Relaxed structures from a DFT study of B at the (11-21)[1-100] symmetric tilt grain boundary in hcp Ru

They can include metastable forms and reference structures, such as a clean host or a free molecule. Learned potentials proposed many of the starting structures, and made any amorphous part.

A periodic cell (BRu159), relaxed in r2SCAN with the first 28 atoms held:
160
Lattice="9.3673 0 0 -4.6836 8.9433 0 0 0 25.8807" pbc="T T T"
Ru 2.342 2.517 0
Ru 7.025 2.517 0
Ru 0 6.989 0
Ru 4.684 6.989 0
Ru 1.033 0.376 0.723
Ru 5.717 0.376 0.723
Ru -1.309 4.848 0.723
Ru 3.375 4.848 0.723
Ru 0.158 2.822 1.337
Ru 4.842 2.822 1.337
Ru -2.184 7.294 1.337
Ru 2.5 7.294 1.337
Ru 3.35 0.806 1.944
Ru 8.034 0.806 1.944
Ru 1.008 5.278 1.944
Ru 5.692 5.278 1.944
Ru 1.333 0.806 23.937
Ru 6.017 0.806 23.937
Ru -1.008 5.278 23.937
Ru 3.675 5.278 23.937
Ru -0.158 2.822 24.543
Ru 4.526 2.822 24.543
Ru -2.5 7.294 24.543
Ru 2.184 7.294 24.543
Ru 3.65 0.376 25.157
Ru 8.334 0.376 25.157
Ru 1.309 4.848 25.157
Ru 5.992 4.848 25.157
Ru 2.498 3.237 2.61
Ru 7.182 3.238 2.606
Ru 0.156 7.712 2.609
Ru 4.84 7.711 2.608
Ru 0.968 1.218 3.252
Ru 5.65 1.218 3.253
Ru -1.372 5.691 3.25
Ru 3.31 5.69 3.25
Ru 0.19 3.674 3.891
Ru 4.869 3.677 3.888
Ru 2.53 8.149 3.889
Ru -2.155 8.15 3.892
Ru 3.304 1.652 4.546
Ru 7.988 1.653 4.542
Ru 0.967 6.122 4.541
Ru 5.648 6.125 4.541
Ru 2.529 4.101 5.196
Ru 7.207 4.099 5.189
Ru 0.182 8.572 5.194
Ru 4.868 8.576 5.193
Ru 5.651 2.072 5.833
Ru -1.373 6.548 5.837
Ru 3.31 6.543 5.836
Ru 0.968 2.079 5.864
Ru 2.523 0.049 6.488
Ru 7.2 0.038 6.467
Ru 0.174 4.519 6.465
Ru 4.865 4.519 6.474
Ru 3.308 2.494 7.123
Ru 7.984 2.488 7.105
Ru 0.969 6.953 7.108
Ru 5.651 6.961 7.108
Ru -2.157 4.938 7.747
Ru 0.177 0.464 7.756
Ru 4.865 0.46 7.767
Ru 2.523 4.929 7.758
Ru 0.961 2.904 8.405
Ru 5.654 2.916 8.432
Ru -1.37 7.383 8.41
Ru 3.312 7.394 8.402
Ru 2.531 0.897 9.091
Ru 7.18 0.875 9.056
Ru 0.191 5.349 9.059
Ru 4.878 5.377 9.051
Ru -1.37 3.33 9.662
Ru 3.316 3.365 9.691
Ru -3.69 7.838 9.675
Ru 0.98 7.788 9.696
Ru 4.83 1.3 10.338
Ru -2.177 5.783 10.332
Ru 0.139 1.313 10.357
Ru 2.494 5.775 10.358
Ru 5.693 3.742 10.965
Ru 3.337 8.227 10.991
Ru -1.32 8.183 11.053
B 1.638 4.093 11.303
Ru 0.19 6.142 11.549
Ru 7.18 1.721 11.573
Ru 2.235 2.081 11.64
Ru 4.87 6.286 11.566
Ru -1.171 4.109 12.217
Ru 1.054 8.616 12.223
Ru -3.534 8.679 12.256
Ru 3.643 4.256 12.364
Ru 4.586 1.915 12.949
Ru -0.104 1.881 12.989
Ru -2.408 6.404 12.971
Ru 2.278 6.433 12.976
Ru 1.306 3.964 13.488
Ru 6.051 3.981 13.607
Ru -1.028 8.477 13.673
Ru 3.682 8.471 13.67
Ru 6.838 1.531 14.244
Ru 2.191 1.558 14.224
Ru -0.143 6.007 14.24
Ru 4.549 5.994 14.248
Ru -0.977 3.572 14.878
Ru 3.698 3.583 14.893
Ru 1.336 8.05 14.892
Ru -3.352 8.058 14.889
Ru 4.509 1.16 15.545
Ru -2.499 5.628 15.524
Ru 2.168 5.613 15.505
Ru -0.175 1.153 15.56
Ru 1.377 3.177 16.165
Ru 6.057 3.187 16.165
Ru -0.966 7.657 16.184
Ru 3.71 7.65 16.181
Ru 2.155 0.741 16.832
Ru 6.838 0.75 16.822
Ru -0.18 5.211 16.81
Ru 4.495 5.211 16.822
Ru -0.965 2.783 17.473
Ru 3.719 2.778 17.484
Ru -3.31 7.248 17.472
Ru 1.377 7.247 17.464
Ru 4.501 0.341 18.123
Ru 9.182 0.341 18.12
Ru 2.162 4.815 18.116
Ru 6.842 4.817 18.119
Ru 1.371 2.387 18.753
Ru 6.057 2.384 18.763
Ru -0.968 6.851 18.763
Ru 3.715 6.852 18.767
Ru -0.182 4.421 19.401
Ru 4.504 4.421 19.404
Ru -2.525 8.893 19.401
Ru 2.159 8.891 19.402
Ru -0.968 1.989 20.041
Ru 3.716 1.988 20.042
Ru -3.31 6.461 20.043
Ru 1.372 6.46 20.041
Ru 2.157 4.025 20.684
Ru 6.842 4.026 20.686
Ru -0.185 8.494 20.688
Ru 4.499 8.496 20.69
Ru 1.375 1.59 21.339
Ru 6.059 1.59 21.338
Ru -0.966 6.061 21.337
Ru 3.717 6.062 21.339
Ru -0.187 3.626 21.99
Ru 4.497 3.626 21.991
Ru -2.528 8.099 21.99
Ru 2.155 8.098 21.991
Ru 3.712 1.181 22.627
Ru 8.395 1.181 22.628
Ru 1.369 5.651 22.628
Ru 6.053 5.652 22.628
Ru 2.187 3.213 23.27
Ru 6.871 3.214 23.27
Ru -0.154 7.685 23.269
Ru 4.529 7.685 23.269

A periodic cell (BRu159), relaxed in r2SCAN with the first 28 atoms held:
160
Lattice="9.3673 0 0 -4.6836 8.9433 0 0 0 25.8807" pbc="T T T"
Ru 2.342 2.517 0
Ru 7.025 2.517 0
Ru 0 6.989 0
Ru 4.684 6.989 0
Ru 1.033 0.376 0.723
Ru 5.717 0.376 0.723
Ru -1.309 4.848 0.723
Ru 3.375 4.848 0.723
Ru 0.158 2.822 1.337
Ru 4.842 2.822 1.337
Ru -2.184 7.294 1.337
Ru 2.5 7.294 1.337
Ru 3.35 0.806 1.944
Ru 8.034 0.806 1.944
Ru 1.008 5.278 1.944
Ru 5.692 5.278 1.944
Ru 1.333 0.806 23.937
Ru 6.017 0.806 23.937
Ru -1.008 5.278 23.937
Ru 3.675 5.278 23.937
Ru -0.158 2.822 24.543
Ru 4.526 2.822 24.543
Ru -2.5 7.294 24.543
Ru 2.184 7.294 24.543
Ru 3.65 0.376 25.157
Ru 8.334 0.376 25.157
Ru 1.309 4.848 25.157
Ru 5.992 4.848 25.157
Ru 2.498 3.23 2.607
Ru 7.183 3.23 2.607
Ru 0.158 7.7 2.61
Ru 4.841 7.702 2.608
Ru 5.659 1.204 3.249
Ru -1.368 5.675 3.249
Ru 3.315 5.676 3.249
Ru 0.973 1.202 3.251
Ru 0.19 3.656 3.888
Ru 4.876 3.66 3.886
Ru -2.147 8.13 3.889
Ru 2.535 8.131 3.888
Ru 3.315 1.628 4.536
Ru 7.993 1.631 4.541
Ru 0.971 6.1 4.54
Ru 5.653 6.104 4.54
Ru 2.532 4.072 5.19
Ru 7.216 4.07 5.191
Ru 0.189 8.545 5.191
Ru 4.871 8.55 5.217
Ru 0.983 2.043 5.832
Ru 5.66 2.047 5.839
Ru -1.364 6.502 5.837
Ru 3.314 6.514 5.838
Ru 2.538 0.011 6.462
Ru 7.213 0.014 6.472
Ru 0.189 4.476 6.475
Ru 4.87 4.478 6.471
Ru 8.007 2.445 7.107
Ru 3.321 2.451 7.101
Ru 0.976 6.923 7.115
Ru 5.667 6.915 7.099
Ru 0.199 0.415 7.751
Ru 4.877 0.424 7.781
Ru -2.149 4.889 7.759
Ru 2.528 4.889 7.752
Ru 0.969 2.856 8.416
Ru 5.651 2.87 8.406
Ru -1.358 7.327 8.393
Ru 3.312 7.327 8.408
Ru 2.543 0.825 9.036
Ru 7.251 0.851 9.049
Ru 4.873 5.317 9.046
Ru 0.195 5.281 9.064
Ru -1.324 3.256 9.721
Ru 3.313 3.294 9.69
Ru -3.698 7.774 9.691
Ru 0.982 7.764 9.686
Ru 4.831 1.265 10.336
Ru -2.191 5.74 10.322
Ru 2.484 5.737 10.348
B -0.337 1.505 10.818
Ru 0.968 3.612 10.964
Ru 5.672 3.714 10.984
Ru -1.338 8.133 10.999
Ru 3.393 8.26 10.959
Ru 2.479 1.651 11.566
Ru 0.183 6.143 11.575
Ru 4.814 6.198 11.568
Ru 7.078 1.721 11.659
Ru -3.662 8.636 12.142
Ru 3.411 4.135 12.231
Ru -1.303 4.163 12.236
Ru 1.043 8.582 12.234
Ru 4.604 1.941 12.948
Ru -0.028 1.966 12.928
Ru 2.338 6.436 12.93
Ru -2.431 6.454 12.964
Ru 1.301 4.074 13.634
Ru 5.968 4.058 13.647
Ru -1.028 8.54 13.667
Ru 3.652 8.543 13.655
Ru 2.162 1.618 14.259
Ru 6.85 1.621 14.271
Ru -0.189 6.08 14.251
Ru 4.523 6.092 14.264
Ru -1.024 3.646 14.89
Ru 3.655 3.645 14.886
Ru -3.367 8.122 14.878
Ru 1.315 8.114 14.875
Ru 4.51 1.22 15.55
Ru -2.512 5.697 15.531
Ru 2.16 5.696 15.535
Ru -0.18 1.223 15.553
Ru 1.351 3.248 16.171
Ru 6.04 3.249 16.18
Ru -0.981 7.72 16.183
Ru 3.701 7.716 16.176
Ru 2.14 0.802 16.816
Ru 6.821 0.795 16.828
Ru -0.201 5.272 16.821
Ru 4.478 5.27 16.823
Ru -0.983 2.833 17.478
Ru 3.704 2.833 17.478
Ru -3.32 7.303 17.465
Ru 1.363 7.3 17.475
Ru -0.196 0.391 18.12
Ru 4.487 0.389 18.127
Ru -2.54 4.863 18.126
Ru 2.146 4.861 18.121
Ru 1.362 2.424 18.767
Ru 6.044 2.424 18.77
Ru -0.98 6.895 18.77
Ru 3.704 6.896 18.768
Ru -0.191 4.458 19.405
Ru 4.492 4.459 19.406
Ru -2.535 8.929 19.404
Ru 2.15 8.93 19.406
Ru -0.978 2.022 20.044
Ru 3.704 2.023 20.044
Ru -3.321 6.495 20.045
Ru 1.364 6.494 20.043
Ru 2.149 4.056 20.688
Ru 6.833 4.055 20.688
Ru -0.193 8.526 20.69
Ru 4.491 8.526 20.689
Ru 1.369 1.615 21.339
Ru 6.053 1.614 21.34
Ru -0.972 6.086 21.339
Ru 3.711 6.087 21.339
Ru -0.193 3.646 21.991
Ru 4.49 3.646 21.992
Ru -2.535 8.118 21.992
Ru 2.149 8.118 21.991
Ru 3.708 1.196 22.631
Ru 8.392 1.196 22.631
Ru 1.366 5.667 22.631
Ru 6.05 5.667 22.63
Ru 2.183 3.223 23.271
Ru 6.866 3.223 23.271
Ru -0.159 7.695 23.271
Ru 4.525 7.695 23.272

A periodic cell (BRu160), relaxed in r2SCAN with the first 28 atoms held:
161
Lattice="9.3673 0 0 -4.6836 8.9433 0 0 0 25.8807" pbc="T T T"
Ru 2.342 2.517 0
Ru 7.025 2.517 0
Ru 0 6.989 0
Ru 4.684 6.989 0
Ru 1.033 0.376 0.723
Ru 5.717 0.376 0.723
Ru -1.309 4.848 0.723
Ru 3.375 4.848 0.723
Ru 0.158 2.822 1.337
Ru 4.842 2.822 1.337
Ru -2.184 7.294 1.337
Ru 2.5 7.294 1.337
Ru 3.35 0.806 1.944
Ru 8.034 0.806 1.944
Ru 1.008 5.278 1.944
Ru 5.692 5.278 1.944
Ru 1.333 0.806 23.937
Ru 6.017 0.806 23.937
Ru -1.008 5.278 23.937
Ru 3.675 5.278 23.937
Ru -0.158 2.822 24.543
Ru 4.526 2.822 24.543
Ru -2.5 7.294 24.543
Ru 2.184 7.294 24.543
Ru 3.65 0.376 25.157
Ru 8.334 0.376 25.157
Ru 1.309 4.848 25.157
Ru 5.992 4.848 25.157
Ru 2.489 3.226 2.601
Ru 7.172 3.226 2.599
Ru 0.147 7.698 2.601
Ru 4.831 7.698 2.602
Ru 0.961 1.2 3.243
Ru 5.644 1.199 3.241
Ru -1.38 5.671 3.242
Ru 3.303 5.671 3.243
Ru 0.175 3.653 3.877
Ru 4.856 3.654 3.875
Ru -2.168 8.125 3.877
Ru 2.517 8.124 3.877
Ru 3.29 1.623 4.531
Ru 7.974 1.622 4.527
Ru 0.95 6.093 4.53
Ru 5.633 6.095 4.53
Ru 2.502 4.064 5.178
Ru 7.186 4.065 5.173
Ru 0.162 8.534 5.176
Ru 4.847 8.536 5.179
Ru 0.945 2.035 5.827
Ru 5.627 2.033 5.814
Ru -1.397 6.505 5.821
Ru 3.286 6.504 5.824
Ru 2.496 0.002 6.458
Ru 0.151 4.471 6.452
Ru 4.837 4.472 6.454
Ru 2.494 8.941 6.451
Ru 3.276 2.44 7.092
Ru 7.959 2.432 7.077
Ru 0.939 6.908 7.091
Ru 5.624 6.911 7.093
Ru 0.15 0.405 7.736
Ru 4.837 0.408 7.729
Ru -2.19 4.879 7.727
Ru 2.485 4.876 7.741
Ru 5.605 2.844 8.377
Ru 0.916 2.852 8.394
Ru -1.407 7.327 8.382
Ru 3.273 7.317 8.386
Ru 2.482 0.825 9.038
Ru 7.182 0.81 9.028
Ru 0.156 5.294 9.039
Ru 4.816 5.297 9.022
Ru -1.422 3.247 9.638
Ru 3.253 3.269 9.687
Ru -3.754 7.748 9.676
Ru 0.949 7.754 9.658
Ru 0.125 1.247 10.335
Ru 4.792 1.221 10.303
Ru -2.245 5.72 10.289
Ru 2.465 5.714 10.332
Ru 5.565 3.624 10.903
Ru 0.955 3.675 11.032
Ru 3.332 8.123 10.986
Ru -1.393 8.161 10.972
Ru 0.061 6.167 11.532
Ru 7.121 1.598 11.572
Ru 2.46 1.656 11.616
Ru 4.832 6.116 11.595
Ru -1.576 3.993 12.049
Ru 3.395 4.095 12.214
Ru 0.987 8.535 12.194
Ru -3.671 8.564 12.215
Ru 4.682 1.937 12.94
Ru -0.002 1.982 12.941
B -0.001 4.656 12.939
Ru -2.328 6.428 12.929
Ru 2.325 6.428 12.952
Ru 5.968 4.095 13.665
Ru -0.99 8.535 13.687
Ru 3.667 8.563 13.666
Ru 1.573 3.992 13.832
Ru 2.243 1.597 14.308
Ru 6.905 1.657 14.265
Ru 4.532 6.116 14.286
Ru -0.063 6.167 14.349
Ru -0.957 3.675 14.85
Ru -3.333 8.124 14.896
Ru 1.39 8.161 14.909
Ru 3.8 3.624 14.978
Ru -0.127 1.246 15.546
Ru -2.467 5.712 15.549
Ru 4.572 1.22 15.578
Ru 2.243 5.719 15.592
Ru 1.421 3.247 16.244
Ru 6.112 3.27 16.194
Ru 3.753 7.748 16.206
Ru -0.951 7.754 16.223
Ru 6.883 0.824 16.842
Ru -0.159 5.293 16.841
Ru 2.183 0.81 16.852
Ru 4.549 5.296 16.858
Ru 3.759 2.844 17.504
Ru -0.919 2.852 17.487
Ru -3.275 7.318 17.495
Ru 1.405 7.327 17.498
Ru -0.152 0.405 18.145
Ru -2.486 4.876 18.14
Ru 4.529 0.407 18.152
Ru 2.189 4.879 18.153
Ru 1.406 2.433 18.803
Ru 6.09 2.441 18.788
Ru -0.94 6.909 18.79
Ru 3.741 6.912 18.787
Ru 6.869 0 19.422
Ru -0.153 4.47 19.428
Ru 4.529 4.47 19.426
Ru -2.496 8.94 19.429
Ru -0.948 2.036 20.054
Ru 3.738 2.033 20.067
Ru -3.289 6.504 20.057
Ru 1.395 6.506 20.059
Ru 2.179 4.065 20.708
Ru 6.863 4.064 20.703
Ru -0.164 8.535 20.705
Ru 4.518 8.536 20.702
Ru 6.076 1.623 21.35
Ru 3.733 6.095 21.35
Ru 1.392 1.622 21.353
Ru -0.951 6.093 21.35
Ru -0.176 3.652 22.003
Ru 4.51 3.653 22.004
Ru -2.518 8.123 22.003
Ru 2.166 8.124 22.003
Ru 3.721 1.2 22.639
Ru 8.404 1.201 22.638
Ru 1.379 5.671 22.639
Ru 6.063 5.672 22.637
Ru 2.193 3.225 23.281
Ru 6.876 3.226 23.28
Ru -0.15 7.697 23.279
Ru 4.534 7.697 23.278

A slab (BRu160, net moment 2.3 μB), relaxed in r2SCAN with the first 28 atoms held:
161
Lattice="9.3673 0 0 -4.6836 8.9433 0 0 0 37.85" pbc="T T F"
Ru 1.324 0.808 16.659
Ru 6.008 0.808 16.659
Ru -1.018 5.279 16.659
Ru 3.666 5.279 16.659
Ru -0.171 2.824 17.26
Ru 4.512 2.824 17.26
Ru -2.513 7.295 17.26
Ru 2.17 7.295 17.26
Ru 3.639 0.375 17.881
Ru 8.323 0.375 17.881
Ru 1.298 4.847 17.881
Ru 5.981 4.847 17.881
Ru 2.342 2.521 18.608
Ru 7.025 2.521 18.608
Ru 0 6.993 18.608
Ru 4.683 6.993 18.608
Ru 1.017 0.392 19.326
Ru 5.701 0.392 19.326
Ru -1.324 4.863 19.326
Ru 3.359 4.863 19.326
Ru 0.151 2.844 19.934
Ru 4.834 2.844 19.934
Ru -2.191 7.316 19.934
Ru 2.492 7.316 19.934
Ru 3.34 0.829 20.549
Ru 8.024 0.829 20.549
Ru 0.998 5.301 20.549
Ru 5.682 5.301 20.549
Ru 1.316 3.997 6.441
B 0.043 2.178 6.473
Ru 5.99 4.044 6.494
Ru -0.971 8.531 6.491
Ru 3.813 8.639 6.465
Ru 2.085 1.582 7.006
Ru 6.882 1.615 7.023
Ru 4.47 6.144 7.039
Ru -0.19 6.109 7.053
Ru -0.997 3.674 7.592
Ru 3.689 3.671 7.586
Ru -3.291 8.11 7.644
Ru 1.396 8.158 7.593
Ru 4.528 1.215 8.23
Ru -2.531 5.703 8.228
Ru 2.156 5.708 8.226
Ru -0.162 1.203 8.331
Ru 1.375 3.268 8.916
Ru 6.034 3.262 8.905
Ru -0.974 7.739 8.918
Ru 3.688 7.729 8.911
Ru 2.156 0.815 9.549
Ru 6.825 0.823 9.535
Ru 4.481 5.288 9.531
Ru -0.198 5.299 9.552
Ru 3.703 2.835 10.191
Ru -0.982 2.85 10.211
Ru -3.317 7.312 10.202
Ru 1.373 7.313 10.189
Ru 4.49 0.405 10.843
Ru -2.544 4.886 10.835
Ru 2.144 4.88 10.832
Ru -0.196 0.402 10.873
Ru 1.363 2.438 11.496
Ru 6.05 2.436 11.493
Ru -0.979 6.907 11.5
Ru 3.705 6.904 11.497
Ru -0.194 4.469 12.131
Ru 4.489 4.468 12.123
Ru -2.531 8.941 12.133
Ru 2.152 8.939 12.13
Ru -0.984 2.034 12.773
Ru 3.706 2.032 12.765
Ru -3.321 6.5 12.769
Ru 1.363 6.504 12.764
Ru 2.147 4.063 13.409
Ru 6.829 4.063 13.411
Ru -0.194 8.536 13.414
Ru 4.49 8.534 13.415
Ru 1.364 1.622 14.067
Ru 6.048 1.621 14.063
Ru -0.977 6.092 14.064
Ru 3.707 6.09 14.062
Ru 4.485 3.65 14.714
Ru -0.199 3.652 14.715
Ru -2.54 8.123 14.717
Ru 2.144 8.123 14.716
Ru 3.701 1.199 15.355
Ru 8.386 1.199 15.355
Ru 1.36 5.671 15.352
Ru 6.043 5.67 15.354
Ru 2.178 3.227 15.995
Ru 6.862 3.226 15.995
Ru -0.164 7.698 15.996
Ru 4.519 7.697 15.997
Ru 2.49 3.248 21.212
Ru 7.174 3.248 21.212
Ru 0.148 7.72 21.213
Ru 4.832 7.719 21.212
Ru 0.962 1.221 21.85
Ru 5.645 1.221 21.85
Ru -1.38 5.693 21.85
Ru 3.304 5.693 21.85
Ru 0.177 3.672 22.486
Ru 4.861 3.672 22.487
Ru -2.165 8.143 22.486
Ru 2.519 8.143 22.487
Ru 3.298 1.64 23.141
Ru 7.982 1.64 23.141
Ru 0.957 6.111 23.141
Ru 5.64 6.111 23.141
Ru 2.517 4.081 23.789
Ru 7.201 4.081 23.789
Ru 0.176 8.552 23.789
Ru 4.859 8.552 23.789
Ru 0.957 2.053 24.435
Ru 5.641 2.053 24.435
Ru -1.385 6.524 24.435
Ru 3.299 6.524 24.435
Ru 2.515 0.02 25.076
Ru 7.198 0.02 25.076
Ru 0.173 4.492 25.076
Ru 4.857 4.492 25.076
Ru 3.3 2.456 25.716
Ru 7.984 2.456 25.716
Ru 0.958 6.927 25.716
Ru 5.642 6.927 25.716
Ru 0.176 0.423 26.351
Ru 4.86 0.423 26.351
Ru -2.165 4.894 26.351
Ru 2.518 4.894 26.351
Ru 0.955 2.869 27.009
Ru 5.639 2.869 27.009
Ru -1.387 7.341 27.009
Ru 3.297 7.341 27.009
Ru 2.52 0.831 27.649
Ru 7.203 0.831 27.649
Ru 0.178 5.302 27.649
Ru 4.861 5.302 27.65
Ru -1.389 3.279 28.304
Ru 3.295 3.279 28.304
Ru -3.731 7.751 28.304
Ru 0.953 7.751 28.304
Ru 0.164 1.25 28.927
Ru 4.847 1.25 28.927
Ru -2.178 5.721 28.927
Ru 2.505 5.721 28.927
Ru 0.974 3.681 29.625
Ru 5.658 3.681 29.625
Ru -1.368 8.153 29.625
Ru 3.316 8.153 29.625
Ru 2.541 1.672 30.236
Ru 7.225 1.672 30.236
Ru 0.2 6.144 30.236
Ru 4.883 6.144 30.236
Ru -1.375 4.098 30.795
Ru 3.309 4.098 30.795
Ru -3.717 8.57 30.795
Ru 0.967 8.57 30.795
Ru 0.185 2.038 31.352
Ru 4.869 2.038 31.352
Ru -2.157 6.51 31.352
Ru 2.527 6.509 31.352

A slab (BRu159, net moment 4.8 μB), relaxed in r2SCAN with the first 28 atoms held:
160
Lattice="9.3673 0 0 -4.6836 8.9433 0 0 0 37.85" pbc="T T F"
Ru 1.324 0.808 16.659
Ru 6.008 0.808 16.659
Ru -1.018 5.279 16.659
Ru 3.666 5.279 16.659
Ru -0.171 2.824 17.26
Ru 4.512 2.824 17.26
Ru -2.513 7.295 17.26
Ru 2.17 7.295 17.26
Ru 3.639 0.375 17.881
Ru 8.323 0.375 17.881
Ru 1.298 4.847 17.881
Ru 5.981 4.847 17.881
Ru 2.342 2.521 18.608
Ru 7.025 2.521 18.608
Ru 0 6.993 18.608
Ru 4.683 6.993 18.608
Ru 1.017 0.392 19.326
Ru 5.701 0.392 19.326
Ru -1.324 4.863 19.326
Ru 3.359 4.863 19.326
Ru 0.151 2.844 19.934
Ru 4.834 2.844 19.934
Ru -2.191 7.316 19.934
Ru 2.492 7.316 19.934
Ru 3.34 0.829 20.549
Ru 8.024 0.829 20.549
Ru 0.998 5.301 20.549
Ru 5.682 5.301 20.549
Ru 1.373 4.047 6.498
Ru 6.057 4.047 6.498
Ru -0.969 8.519 6.498
Ru 3.715 8.519 6.498
Ru 2.156 1.637 7.053
Ru 6.84 1.637 7.053
Ru -0.186 6.109 7.054
Ru 4.498 6.109 7.054
Ru -0.954 3.683 7.613
Ru 3.73 3.682 7.613
Ru -3.296 8.154 7.613
Ru 1.388 8.154 7.613
Ru -0.179 1.22 8.224
Ru 4.504 1.22 8.224
Ru -2.521 5.691 8.224
Ru 2.163 5.691 8.224
Ru 1.352 3.259 8.922
Ru 6.036 3.259 8.922
Ru -0.99 7.731 8.922
Ru 3.694 7.731 8.922
Ru 2.14 0.817 9.546
Ru 6.824 0.817 9.546
Ru -0.201 5.289 9.546
Ru 4.482 5.289 9.546
Ru -0.976 2.84 10.2
Ru 3.708 2.84 10.2
Ru -3.318 7.312 10.2
Ru 1.366 7.312 10.2
Ru -0.197 0.406 10.841
Ru 4.486 0.406 10.841
Ru -2.539 4.878 10.841
Ru 2.144 4.878 10.841
Ru 1.363 2.434 11.5
Ru 6.047 2.434 11.5
Ru -0.978 6.905 11.5
Ru 3.705 6.905 11.5
Ru -0.194 4.467 12.13
Ru 4.49 4.467 12.131
Ru -2.536 8.939 12.13
Ru 2.148 8.939 12.13
Ru -0.981 2.031 12.767
Ru 3.703 2.031 12.767
Ru -3.322 6.503 12.767
Ru 1.361 6.503 12.766
Ru 2.146 4.063 13.412
Ru 6.83 4.063 13.412
Ru -0.196 8.534 13.412
Ru 4.488 8.534 13.412
Ru 1.364 1.619 14.066
Ru 6.048 1.619 14.065
Ru -0.978 6.091 14.065
Ru 3.706 6.091 14.066
Ru -0.199 3.651 14.716
Ru 4.484 3.651 14.716
Ru -2.541 8.122 14.716
Ru 2.143 8.122 14.716
Ru 3.701 1.198 15.355
Ru 8.385 1.198 15.355
Ru 1.359 5.67 15.355
Ru 6.043 5.67 15.355
Ru 2.178 3.226 15.995
Ru 6.861 3.226 15.995
Ru -0.164 7.698 15.995
Ru 4.519 7.698 15.995
Ru 2.49 3.248 21.212
Ru 7.173 3.249 21.213
Ru 0.147 7.719 21.212
Ru 4.831 7.718 21.21
Ru 5.646 1.221 21.849
Ru 3.304 5.693 21.848
Ru 0.96 1.222 21.85
Ru -1.381 5.694 21.85
Ru 0.177 3.673 22.488
Ru 4.861 3.67 22.486
Ru -2.165 8.144 22.488
Ru 2.52 8.144 22.486
Ru 3.299 1.641 23.143
Ru 7.982 1.64 23.142
Ru 0.957 6.113 23.14
Ru 5.639 6.112 23.143
Ru 2.518 4.082 23.789
Ru 7.202 4.081 23.79
Ru 0.175 8.553 23.79
Ru 4.86 8.556 23.791
Ru 0.96 2.054 24.433
Ru 5.641 2.054 24.434
Ru -1.385 6.524 24.438
Ru 3.3 6.524 24.434
Ru 2.515 0.022 25.078
Ru 7.193 0.019 25.073
Ru 0.173 4.492 25.075
Ru 4.857 4.49 25.079
Ru 3.298 2.455 25.719
Ru 7.984 2.454 25.716
Ru 0.958 6.93 25.715
Ru 5.644 6.927 25.712
Ru 0.177 0.423 26.345
Ru 4.861 0.423 26.346
Ru 2.52 4.897 26.35
Ru -2.165 4.89 26.355
Ru 0.959 2.88 27.006
Ru 5.638 2.866 27.015
Ru -1.389 7.328 27.014
Ru 3.295 7.338 26.997
Ru 7.199 0.833 27.649
Ru 2.518 0.841 27.662
Ru 0.18 5.31 27.653
Ru 4.863 5.304 27.653
Ru -1.392 3.28 28.295
Ru 3.298 3.293 28.307
Ru -3.73 7.753 28.317
Ru 0.942 7.757 28.312
Ru 0.158 1.228 28.878
Ru -2.172 5.714 28.932
Ru 2.508 5.745 28.919
Ru 4.816 1.255 28.951
Ru 0.987 3.68 29.644
Ru 5.667 3.683 29.629
Ru -1.379 8.142 29.629
Ru 3.307 8.133 29.587
Ru 7.217 1.626 30.234
Ru 2.568 1.675 30.227
Ru 0.198 6.134 30.248
Ru 4.896 6.145 30.244
B -0.159 2.262 30.688
Ru -1.364 4.088 30.786
Ru 3.333 4.12 30.784
Ru -3.758 8.616 30.791
Ru 0.952 8.55 30.813
Ru 4.872 2.041 31.362
Ru -2.179 6.523 31.356
Ru 2.547 6.529 31.352
